Relaxed structures from a DFT study of these cases:
- Ru in place of one Mo atom in the top plane of the Mo(110) surface
- Ru in place of one Mo atom 2.1 Å below the Mo(110) surface
- Ru in place of one Mo atom 4.4 Å below the Mo(110) surface

They can include metastable forms, forms that only their symmetry keeps from distorting, and reference structures, such as a clean host or a free molecule. Many lattices were held, and may come from another functional. Learned potentials proposed many of the starting structures, and made any amorphous part.

A slab (47 Mo and 1 Ru atoms), relaxed in rev-vdW-DF2 with the first 16 atoms held:
48
Lattice="7.7127 0 0 -2.5709 7.2716 0 0 0 24.6" pbc="T T F"
Mo 0 0 5.5
Mo 2.571 0.909 5.5
Mo 5.142 1.818 5.5
Mo 0 2.727 5.5
Mo 2.571 3.636 5.5
Mo 5.142 4.545 5.5
Mo 0 5.454 5.5
Mo 2.571 6.363 5.5
Mo 3.856 0 7.727
Mo 6.427 0.909 7.727
Mo 1.286 1.818 7.727
Mo 3.856 2.727 7.727
Mo -1.286 3.636 7.727
Mo 1.286 4.545 7.727
Mo 3.856 5.454 7.727
Mo -1.286 6.363 7.727
Mo 0.001 0.001 9.956
Mo 2.571 0.909 9.959
Mo 5.142 1.818 9.957
Mo 0 2.727 9.959
Mo 2.57 3.635 9.956
Mo 5.142 4.545 9.96
Mo 0 5.454 9.957
Mo 2.571 6.363 9.96
Mo 3.852 0.004 12.18
Mo 6.428 0.908 12.187
Mo 1.286 1.818 12.192
Mo 3.856 2.728 12.187
Mo -1.28 3.633 12.18
Mo 1.287 4.545 12.187
Mo 3.857 5.454 12.192
Mo -1.286 6.363 12.187
Mo 2.568 0.912 14.435
Mo 5.142 1.819 14.434
Mo 0.004 2.725 14.435
Mo 2.578 3.646 14.436
Mo 5.16 4.533 14.411
Mo 0.001 5.454 14.434
Mo 2.553 6.376 14.41
Mo 5.136 7.263 14.436
Mo 6.42 3.643 16.544
Ru 3.858 5.456 16.455
Mo 1.294 7.268 16.544
Mo 6.426 0.93 16.566
Mo 1.286 1.819 16.553
Mo 3.858 2.709 16.566
Mo 1.267 4.54 16.566
Mo -1.266 6.369 16.566

A slab (47 Mo and 1 Ru atoms), relaxed in rev-vdW-DF2 with the first 16 atoms held:
48
Lattice="7.7127 0 0 -2.5709 7.2716 0 0 0 24.6" pbc="T T F"
Mo 0 0 5.5
Mo 2.571 0.909 5.5
Mo 5.142 1.818 5.5
Mo 0 2.727 5.5
Mo 2.571 3.636 5.5
Mo 5.142 4.545 5.5
Mo 0 5.454 5.5
Mo 2.571 6.363 5.5
Mo 3.856 0 7.727
Mo 6.427 0.909 7.727
Mo 1.286 1.818 7.727
Mo 3.856 2.727 7.727
Mo -1.286 3.636 7.727
Mo 1.286 4.545 7.727
Mo 3.856 5.454 7.727
Mo -1.286 6.363 7.727
Mo -0.004 2.73 9.948
Mo 2.575 6.36 9.948
Mo 0.001 0.002 9.959
Mo 2.571 0.909 9.961
Mo 5.141 1.816 9.959
Mo 2.569 3.634 9.959
Mo 5.142 4.545 9.971
Mo 0.001 5.455 9.959
Mo 6.427 0.909 12.185
Mo 1.277 1.824 12.17
Mo 3.845 2.711 12.2
Mo -1.285 3.635 12.184
Mo 1.285 4.545 12.185
Mo 3.856 5.454 12.184
Mo -1.274 6.378 12.2
Mo 1.294 7.266 12.17
Ru 2.571 0.908 14.408
Mo 5.151 1.818 14.426
Mo 0.032 2.704 14.421
Mo 2.568 3.644 14.426
Mo 5.142 4.544 14.411
Mo 0.002 5.444 14.426
Mo 2.538 6.386 14.421
Mo 5.133 7.271 14.426
Mo 6.428 0.909 16.537
Mo 3.829 2.687 16.488
Mo 6.422 3.639 16.541
Mo 1.285 4.544 16.537
Mo 3.861 5.45 16.541
Mo -1.257 6.402 16.488
Mo 1.255 1.839 16.595
Mo 1.317 7.249 16.595

A slab (47 Mo and 1 Ru atoms), relaxed in rev-vdW-DF2 with the first 16 atoms held:
48
Lattice="7.7127 0 0 -2.5709 7.2716 0 0 0 24.6" pbc="T T F"
Mo 0 0 5.5
Mo 2.571 0.909 5.5
Mo 5.142 1.818 5.5
Mo 0 2.727 5.5
Mo 2.571 3.636 5.5
Mo 5.142 4.545 5.5
Mo 0 5.454 5.5
Mo 2.571 6.363 5.5
Mo 3.856 0 7.727
Mo 6.427 0.909 7.727
Mo 1.286 1.818 7.727
Mo 3.856 2.727 7.727
Mo -1.286 3.636 7.727
Mo 1.286 4.545 7.727
Mo 3.856 5.454 7.727
Mo -1.286 6.363 7.727
Mo 2.562 0.916 9.943
Mo 2.581 6.355 9.944
Mo 0.001 0 9.956
Mo 5.132 1.802 9.972
Mo 0.001 2.727 9.956
Mo 2.571 3.635 9.956
Mo 5.143 4.544 9.955
Mo 0.011 5.469 9.972
Mo 6.445 0.914 12.179
Mo 1.309 1.802 12.176
Mo 3.858 2.743 12.179
Mo -1.285 3.635 12.172
Mo 1.287 4.526 12.179
Mo 3.835 5.469 12.176
Mo -1.3 6.356 12.179
Ru 1.287 7.271 12.178
Mo 0.001 0 14.408
Mo 2.564 0.914 14.43
Mo 5.132 1.802 14.387
Mo 0.001 2.726 14.415
Mo 2.572 3.636 14.409
Mo 5.142 4.545 14.415
Mo 0.011 5.468 14.388
Mo 2.58 6.357 14.431
Mo 3.857 0 16.532
Mo 6.429 0.905 16.532
Mo 1.286 1.818 16.549
Mo 3.855 2.724 16.532
Mo -1.284 3.635 16.514
Mo 1.29 4.545 16.531
Mo 3.858 5.453 16.548
Mo -1.283 6.365 16.532
